Relaxed surfaces of LaPS (Pnma)

Miller indices refer to the conventional cell with roughly a = 5.7 Å, b = 5.6 Å, c = 17.3 Å. A slab's termination, or an adsorbate's site, needn't be the most stable one. Unless it was free, the lattice is the bulk crystal's, which may come from another functional.

A (001) slab (8 La, 8 P and 8 S atoms), relaxed in r2SCAN:
24
Lattice="5.6357 0 0 0 5.7368 0 0 0 30.8676" pbc="T T F"
S 4.227 2.806 7.806
S 1.409 5.682 7.895
La 1.409 2.801 8.486
La 4.227 5.662 8.785
P 0.28 3.933 11.04
P 2.538 3.933 11.04
P 3.096 1.78 11.158
P 5.358 1.78 11.158
La 1.409 0.083 13.482
La 4.227 2.958 13.694
S 4.227 0.062 14.221
S 1.409 2.941 14.376
S 1.409 0.073 16.492
S 4.227 2.93 16.646
La 4.227 0.089 17.174
La 1.409 2.951 17.385
P 3.096 4.648 19.71
P 5.358 4.648 19.71
P 0.28 1.065 19.827
P 2.538 1.065 19.827
La 4.227 2.794 22.083
La 1.409 5.669 22.382
S 1.409 2.814 22.973
S 4.227 5.674 23.062

A (101) slab (16 La, 16 P and 16 S atoms), relaxed in r2SCAN:
48
Lattice="5.6357 0 0 0 18.2667 0 0 0 25.2132" pbc="T T F"
S 1.409 4.379 7.981
S 4.227 13.531 8.075
La 4.227 4.973 8.161
La 1.409 14.161 8.294
S 4.227 2.227 8.78
La 1.409 1.54 8.936
P 3.111 7.921 8.869
P 5.342 7.921 8.869
S 1.409 11.432 8.944
P 3.096 16.954 8.874
P 5.357 16.954 8.874
La 4.227 10.751 9.08
La 1.409 5.777 10.644
La 4.227 14.975 10.822
S 4.227 5.095 10.933
P 0.279 8.529 10.924
P 2.539 8.529 10.924
P 0.282 17.753 10.866
P 2.536 17.753 10.866
S 1.409 14.305 11.068
S 1.409 2.916 11.489
S 4.227 12.104 11.614
La 4.227 2.173 11.732
La 1.409 11.38 11.889
La 4.227 6.886 13.324
La 1.409 16.094 13.481
S 1.409 6.163 13.6
S 4.227 15.35 13.725
S 4.227 3.962 14.146
P 3.1 0.514 14.347
P 5.354 0.514 14.347
P 3.097 9.738 14.289
P 5.357 9.738 14.289
S 1.409 13.172 14.28
La 1.409 3.292 14.391
La 4.227 12.49 14.569
La 1.409 7.516 16.133
P 0.279 1.313 16.339
P 2.539 1.313 16.339
S 4.227 6.835 16.269
P 0.294 10.345 16.344
P 2.524 10.345 16.344
La 4.227 16.727 16.277
S 1.409 16.039 16.433
La 4.227 4.106 16.919
S 1.409 4.736 17.138
La 1.409 13.294 17.052
S 4.227 13.888 17.232

A (100) slab (16 La, 16 P and 16 S atoms), relaxed in r2SCAN:
48
Lattice="5.6357 0 0 0 17.3425 0 0 0 26.4005" pbc="T T F"
P 3.106 17.324 7.914
P 5.348 17.324 7.914
S 1.409 5.61 8.72
La 1.409 2.519 8.77
S 4.227 3.292 8.84
S 4.227 11.751 8.836
La 4.227 14.784 8.94
La 4.227 6.032 9.048
S 1.409 14.048 9.01
La 1.409 11.304 9.2
P 0.276 0.046 10.048
P 2.542 0.046 10.048
P 3.099 8.725 10.65
P 5.354 8.725 10.65
La 4.227 2.337 11.619
S 1.409 3.125 11.656
S 4.227 5.378 11.747
La 1.409 6.074 11.702
S 4.227 14.211 11.796
La 1.409 14.996 11.788
La 4.227 11.257 11.889
S 1.409 11.952 11.905
P 0.279 8.621 12.804
P 2.539 8.621 12.804
P 3.097 17.292 13.596
P 5.357 17.292 13.596
La 1.409 2.586 14.511
S 4.227 3.28 14.496
S 1.409 5.539 14.604
La 4.227 6.325 14.612
S 4.227 11.796 14.745
S 1.409 14.05 14.654
La 4.227 14.746 14.698
La 1.409 11.008 14.782
P 0.281 0.054 15.751
P 2.536 0.054 15.751
P 3.094 8.717 16.352
P 5.36 8.717 16.352
La 4.227 2.633 17.201
S 4.227 5.377 17.391
La 1.409 14.704 17.352
La 1.409 6.113 17.46
S 1.409 3.079 17.565
La 4.227 11.191 17.631
S 1.409 11.964 17.561
S 4.227 14.282 17.681
P 0.288 8.652 18.487
P 2.53 8.652 18.487
